Relaxed point defects in Cd2Ge2AsP3 (C2)

Each is one defect in a periodic cell, named by the atoms that it adds and removes. Nearby atoms may have rearranged, and its site needn't be the most stable one. Unless it was free, the lattice is the bulk crystal's, which may come from another functional.

One interstitial Cl atom (As6Cd12ClGe12P18, charge -1), relaxed in r2SCAN:
49
Lattice="3.4772 -8.6948 5.157 3.4772 8.6948 5.157 -5.4028 0 10.3418" pbc="T T T"
P 1.142 -1.508 3.659
P 1.162 4.251 3.712
Cd -0.766 0.015 4.477
Cl 3.477 -7.535 5.173
As 3.476 -4.452 5.173
As 3.48 1.213 5.169
Cd 1.492 -2.873 5.807
Cd 1.567 2.893 5.85
P -0.354 1.376 6.63
Ge 3.984 -5.895 7.118
Ge 3.997 -0.085 7.108
Ge 4.002 5.643 7.131
P 2.136 -1.328 7.732
P 2.015 -7.115 7.764
P 2.101 4.459 7.787
Ge 0.213 -5.872 8.434
Ge 0.279 -0.089 8.351
Ge 0.228 5.695 8.402
P 4.515 1.412 8.763
P -1.419 -1.599 8.856
P -1.531 4.254 8.88
Cd 2.738 -2.923 9.61
Cd -3.194 -0.068 9.744
Cd 2.675 2.891 9.693
As 0.779 -4.506 10.343
As 0.78 1.193 10.345
As 0.781 7.041 10.344
Cd 4.786 -0.135 10.924
Cd -1.099 2.904 11.004
Cd -1.18 -2.917 11.071
P 2.974 -1.608 11.832
P 3.094 4.255 11.814
P -2.946 1.428 11.925
Ge 1.35 -5.864 12.255
Ge 1.281 -0.093 12.335
Ge 1.332 5.696 12.285
P -0.457 -7.108 12.916
P -0.536 4.463 12.91
P -0.577 -1.332 12.957
Ge -2.427 -5.894 13.566
Ge -2.438 -0.085 13.571
Ge -2.445 5.645 13.556
P 1.916 1.369 14.058
Cd -0.001 2.888 14.842
Cd 0.063 -2.882 14.878
As -1.905 6.913 15.513
Cd 2.327 0.007 16.212
P 0.416 -1.514 17.024
P 0.397 4.253 16.978

One interstitial Cl atom (As6Cd12ClGe12P18, charge +1), loosely relaxed in r2SCAN:
49
Lattice="3.4772 -8.6948 5.157 3.4772 8.6948 5.157 -5.4028 0 10.3418" pbc="T T T"
P 1.64 3.895 3.49
P 1.183 -1.509 3.661
Cd -0.748 -0.032 4.469
As 3.448 6.981 5.115
Cd 1.575 -2.86 5.803
Cd 1.547 2.84 5.9
P -0.472 1.449 6.564
Ge 4.134 -6.1 6.914
Ge 4.017 -0.082 7.131
Ge 3.99 5.717 7.115
P 2.201 -7.146 7.706
P 2.001 -1.171 7.691
P 2.091 4.514 7.709
Ge 0.317 -5.862 8.276
Ge 0.161 0.067 8.313
Ge 0.212 5.731 8.347
Cl 3.617 -3.399 8.427
P -1.491 -1.511 8.789
P 4.643 1.411 8.813
P -1.559 4.301 8.828
Cd -3.479 -0.123 9.559
Cd 2.729 2.915 9.591
Cd 1.814 -2.43 9.996
As 0.529 -4.617 10.335
As 0.796 1.289 10.317
As 0.777 7.045 10.303
Cd 5.014 0.005 10.912
Cd -1.141 2.915 10.943
Cd -1.315 -2.806 11.023
P -2.955 1.226 11.662
P 3.185 4.28 11.708
P 3.08 -1.399 11.856
Ge 1.437 5.709 12.214
Ge 1.248 -5.842 12.277
Ge 1.299 0.012 12.337
P -0.393 4.45 12.842
P -0.582 -7.125 12.912
P -0.533 -1.307 12.925
Ge -2.215 5.7 13.428
Ge -2.445 -5.872 13.504
Ge -2.425 -0.104 13.51
P 1.993 1.452 14.013
Cd 0.024 -2.907 14.827
Cd 0.07 2.911 14.829
As -1.905 -4.578 15.471
As -1.888 1.235 15.476
Cd 2.314 0.015 16.13
P 0.414 -1.52 16.951
P 0.345 4.291 16.96

One interstitial Cl atom (As6Cd12ClGe12P18, atomic moments summing to 0.5 μB), loosely relaxed in r2SCAN:
49
Lattice="3.4772 -8.6948 5.157 3.4772 8.6948 5.157 -5.4028 0 10.3418" pbc="T T T"
P 1.854 3.753 3.464
P 1.195 -1.499 3.692
Cd -0.746 -0.001 4.456
Cd 1.606 -2.864 5.827
Cd 1.504 2.918 5.861
P -0.288 -4.407 6.552
P -0.471 1.477 6.556
Ge 4.109 -6.118 6.974
Ge 4.021 -0.098 7.115
Ge 3.992 5.749 7.132
P 2.139 -7.178 7.668
P 2.01 -1.174 7.72
P 2.093 4.528 7.717
Ge 0.287 -5.884 8.269
Ge 0.184 0.091 8.297
Cl 3.659 -3.455 8.358
Ge 0.209 5.737 8.358
P -1.465 -1.489 8.778
P 4.626 1.413 8.797
P -1.557 4.295 8.844
Cd -3.441 -0.099 9.537
Cd 2.714 2.913 9.6
Cd 1.903 -2.514 9.944
As 0.519 -4.623 10.325
As 0.76 1.304 10.325
As 0.789 7.064 10.301
Cd 4.979 -0.021 10.874
Cd -1.313 -2.799 11.008
Cd -1.182 2.937 11.013
P -2.974 1.207 11.65
P 3.063 -1.427 11.843
Ge 1.444 5.727 12.215
Ge 1.236 -5.837 12.28
Ge 1.281 -0.012 12.316
P -0.596 -7.122 12.893
P -0.539 -1.331 12.941
P -0.388 4.506 12.858
Ge -2.456 -5.864 13.506
Ge -2.421 -0.092 13.503
Ge -2.242 5.717 13.5
P 1.949 1.444 13.994
Cd 0.014 2.915 14.814
Cd 0.021 -2.919 14.874
As -1.906 -4.609 15.491
As -1.925 1.239 15.488
As -1.908 7.048 15.491
Cd 2.301 0.02 16.106
P 0.438 -1.511 16.976
P 0.332 4.301 16.956
